Relaxed structures: PtPd2Al

Films of PtPd2Al with (101) faces were cut to different thicknesses. Each has the bulk's composition, and bare surfaces. Indices refer to the conventional cell of the ordered crystal (I4/mcm). The in-plane lattice was held at the bulk's, and all atoms relaxed.

The (101) surface of PtPd2Al (I4/mcm), 4.4 Å film, relaxed in r2SCAN:
8
Lattice="5.3926 0 0 -2.6963 4.8278 0 0 0 15.6248" pbc="T T F"
Pd 1.237 4.275 6.636
Pt 0.233 1.624 6.745
Pd -1.478 3.847 6.685
Al 2.737 1.674 6.9
Al -0.041 0.132 8.724
Pt 2.463 0.182 8.879
Pd 1.478 2.787 8.94
Pd -1.237 2.358 8.988

The (101) surface of PtPd2Al (I4/mcm), 4.4 Å film, relaxed in PBEsol:
8
Lattice="5.3728 0 0 -2.6864 4.7947 0 0 0 15.6248" pbc="T T F"
Pd -1.448 3.862 6.689
Pd 1.256 4.207 6.658
Pt 0.194 1.609 6.757
Al 2.722 1.672 6.865
Al -0.036 0.122 8.76
Pt 2.493 0.185 8.868
Pd 1.448 2.726 8.936
Pd -1.256 2.381 8.966

The (101) surface of PtPd2Al (I4/mcm), 6.7 Å film, relaxed in r2SCAN:
12
Lattice="5.3926 0 0 -2.6963 4.8278 0 0 0 17.8498" pbc="T T F"
Pd 1.095 4.199 6.511
Pt 0.037 1.566 6.778
Al 2.651 1.588 6.768
Pd -1.601 3.868 6.846
Pd 1.598 2.732 8.736
Al 0.056 0.147 8.925
Pt 2.685 0.147 8.925
Pd -1.098 2.39 9.113
Pd 1.095 1.254 11.004
Al -0.045 3.534 11.082
Pt 2.733 3.557 11.072
Pd 3.791 0.923 11.338

The (101) surface of PtPd2Al (I4/mcm), 6.7 Å film, relaxed in PBEsol:
12
Lattice="5.3728 0 0 -2.6864 4.7947 0 0 0 17.8498" pbc="T T F"
Pd 1.169 4.138 6.581
Pt -0.011 1.614 6.772
Al 2.658 1.643 6.785
Pd -1.525 3.969 6.814
Pd 1.5 2.654 8.802
Al 0.005 0.146 8.925
Pt 2.676 0.146 8.925
Pd -1.187 2.433 9.047
Pd 1.162 1.118 11.035
Al -0.028 3.444 11.064
Pt 2.676 3.474 11.077
Pd 3.855 0.949 11.269

The (101) surface of PtPd2Al (I4/mcm), 8.9 Å film, relaxed in r2SCAN:
16
Lattice="5.3926 0 0 -2.6963 4.8278 0 0 0 20.0748" pbc="T T F"
Pd 1.059 4.208 6.506
Pt 0.005 1.585 6.795
Al 2.612 1.59 6.764
Pd -1.644 3.863 6.818
Pd 1.599 2.757 8.745
Al 0.017 0.156 8.893
Pt 2.669 0.157 8.897
Pd -1.121 2.44 9.151
Pd 1.121 1.171 10.924
Al -0.017 3.456 11.182
Pt 2.723 3.454 11.178
Pd 3.794 0.854 11.33
Pt -0.005 2.026 13.28
Al 2.78 2.022 13.311
Pd -1.052 4.576 13.257
Pd 1.638 4.231 13.569

The (101) surface of PtPd2Al (I4/mcm), 8.9 Å film, relaxed in PBEsol:
16
Lattice="5.3728 0 0 -2.6864 4.7947 0 0 0 20.0748" pbc="T T F"
Pd 1.095 4.178 6.554
Pt -0.016 1.621 6.805
Al 2.616 1.631 6.768
Pd -1.599 3.918 6.824
Pd 1.551 2.722 8.785
Al -0.002 0.166 8.91
Pt 2.659 0.173 8.9
Pd -1.156 2.459 9.121
Pd 1.156 1.128 10.954
Al 0.002 3.421 11.165
Pt 2.713 3.414 11.175
Pd 3.822 0.864 11.29
Pt 0.016 1.965 13.269
Al 2.757 1.956 13.307
Pd -1.087 4.463 13.25
Pd 1.591 4.203 13.52

The (101) surface of PtPd2Al (I4/mcm), 11.1 Å film, relaxed in r2SCAN:
20
Lattice="5.3926 0 0 -2.6963 4.8278 0 0 0 22.2998" pbc="T T F"
Pd 1.098 4.217 6.511
Pt 0.039 1.588 6.773
Al 2.652 1.598 6.772
Pd -1.602 3.878 6.811
Pd 1.602 2.746 8.739
Al 0.032 0.149 8.876
Pt 2.687 0.153 8.925
Pd -1.108 2.434 9.129
Pd 1.094 1.187 10.934
Al 0.005 3.464 11.15
Pt 2.702 3.464 11.15
Pd 3.791 0.914 11.366
Pd -1.108 4.494 13.171
Pt -0.009 1.947 13.374
Al 2.728 1.951 13.424
Pd 1.602 4.182 13.561
Al -0.044 0.503 15.528
Pt 2.735 0.512 15.527
Pd -1.602 3.049 15.489
Pd 1.098 2.711 15.789

The (101) surface of PtPd2Al (I4/mcm), 11.1 Å film, relaxed in PBEsol:
20
Lattice="5.3728 0 0 -2.6864 4.7947 0 0 0 22.2998" pbc="T T F"
Pd 1.132 4.186 6.561
Pt 0.009 1.629 6.79
Al 2.65 1.64 6.783
Pd -1.56 3.941 6.824
Pd 1.558 2.721 8.78
Al 0.014 0.168 8.9
Pt 2.676 0.176 8.933
Pd -1.14 2.458 9.11
Pd 1.127 1.163 10.968
Al 0.009 3.44 11.15
Pt 2.696 3.44 11.15
Pd 3.813 0.923 11.331
Pd -1.14 4.422 13.19
Pt -0.011 1.91 13.367
Al 2.7 1.918 13.4
Pd 1.558 4.159 13.52
Al -0.036 0.445 15.517
Pt 2.695 0.457 15.51
Pd -1.56 2.939 15.476
Pd 1.132 2.694 15.738
